Relaxed structures from a DFT study of the gas-phase ligand exchange MoO2Br2 + BCl3 → MoO2BrCl + BBrCl2

They can include metastable forms and fragments. Learned potentials proposed many of the starting structures.

A free molecule (1 B, 1 Br and 2 Cl atoms, singlet), relaxed in ωB97X-D3(BJ):
4
pbc="F F F"
Cl -1.065 0.628 1.248
B -0.026 -0.025 0.021
Cl -0.021 -1.731 -0.3
Br 1.111 1.129 -0.969

An intermediate (1 B, 2 Br, 3 Cl, 1 Mo and 2 O atoms, singlet), relaxed in ωB97X-D3(BJ):
9
pbc="F F F"
Mo 0.593 1.106 0.831
Br 1.364 -0.494 -1.03
Br -1.002 2.792 1.499
O 0.91 0.221 2.186
O 1.939 2.036 0.554
Cl -1.096 -1.599 -2.744
B -0.6 -1.372 -1.058
Cl -0.597 -2.79 0.01
Cl -1.512 0.099 -0.249
